Relaxed structures: Pbcn MgNb2O6(100) on P63/mmc MoSe2(0001)

2 cells of MgNb2O6(100) on 6 of MoSe2(0001), with [010] along [1-100]; the film is strained by +0.9% and −1.0% in the plane and +0.2% along its normal. The learned potential PET-MAD placed the film on the substrate, for up to three pairs of terminations. DFT then relaxed up to 6 Å on each side of the interface, with the rest of the substrate held and the rest of the film rigid, and the same atoms of each slab alone.

The strained slab of Pbcn MgNb2O6(100) alone (12 Mg, 24 Nb and 72 O atoms), relaxed in r2SCAN+rVV10:
108
Lattice="0 5.733 0 -9.9299 0 0 0 0 33.6" pbc="T T F"
Mg -8.454 0.865 6.692
Mg -3.489 0.865 6.692
O -5.289 0.662 7.149
O -0.324 0.662 7.149
O -7.715 4.959 7.123
O -2.751 4.959 7.123
O -7.488 2.252 7.484
O -2.523 2.252 7.484
O -4.985 3.318 7.544
O -0.02 3.318 7.544
Nb -8.39 3.872 8.378
Nb -3.425 3.872 8.378
Nb -5.881 1.757 8.453
Nb -0.916 1.757 8.453
O -9.225 2.036 9.63
O -4.26 2.036 9.63
O -6.751 3.489 9.618
O -1.786 3.489 9.618
O -6.781 0.602 9.764
O -1.816 0.602 9.764
O -9.258 4.958 9.765
O -4.293 4.958 9.765
Nb -8.372 0.953 11.008
Nb -3.407 0.953 11.008
Nb -5.894 4.577 10.982
Nb -0.929 4.577 10.982
O -5.028 0.508 11.908
O -0.063 0.508 11.908
O -7.512 5.04 11.908
O -2.547 5.04 11.908
O -7.598 2.12 12.135
O -2.633 2.12 12.135
O -5.119 3.426 12.134
O -0.154 3.426 12.134
Mg -5.901 1.826 13.255
Mg -0.936 1.826 13.255
Mg -8.385 3.722 13.254
Mg -3.42 3.722 13.254
O -9.174 2.127 14.379
O -4.209 2.127 14.379
O -6.69 3.424 14.376
O -1.725 3.424 14.376
O -6.778 0.506 14.596
O -1.813 0.506 14.596
O -9.259 5.045 14.597
O -4.294 5.045 14.597
Nb -8.383 0.971 15.516
Nb -3.418 0.971 15.516
Nb -5.9 4.58 15.514
Nb -0.935 4.58 15.514
O -5.056 0.613 16.718
O -0.091 0.613 16.718
O -7.54 4.937 16.717
O -2.575 4.937 16.717
O -7.539 2.07 16.883
O -2.574 2.07 16.883
O -5.057 3.48 16.882
O -0.092 3.48 16.882
Nb -5.899 1.713 18.085
Nb -0.934 1.713 18.085
Nb -8.386 3.838 18.085
Nb -3.421 3.838 18.085
O -9.258 2.178 19.003
O -4.293 2.178 19.003
O -6.777 3.375 19
O -1.812 3.375 19
O -6.686 0.56 19.226
O -1.721 0.56 19.226
O -9.171 4.995 19.225
O -4.206 4.995 19.225
Mg -8.383 0.856 20.346
Mg -3.418 0.856 20.346
Mg -5.902 4.694 20.345
Mg -0.937 4.694 20.345
O -5.114 0.561 21.468
O -0.149 0.561 21.468
O -7.595 4.987 21.465
O -2.63 4.987 21.465
O -7.512 2.172 21.692
O -2.547 2.172 21.692
O -5.029 3.376 21.692
O -0.064 3.376 21.692
Nb -5.892 1.729 22.595
Nb -0.927 1.729 22.595
Nb -8.377 3.835 22.615
Nb -3.413 3.835 22.615
O -9.257 2.078 23.839
O -4.292 2.078 23.839
O -6.773 3.459 23.838
O -1.808 3.459 23.838
O -6.736 0.651 23.974
O -1.771 0.651 23.974
O -9.226 4.914 23.99
O -4.261 4.914 23.99
Nb -8.365 0.932 25.157
Nb -3.4 0.932 25.157
Nb -5.904 4.538 25.226
Nb -0.939 4.538 25.226
O -4.995 0.422 26.123
O -0.03 0.422 26.123
O -7.444 5.128 26.073
O -2.48 5.128 26.073
O -7.78 2.039 26.449
O -2.815 2.039 26.449
O -5.256 3.443 26.481
O -0.291 3.443 26.481
Mg -5.985 1.796 26.899
Mg -1.02 1.796 26.899
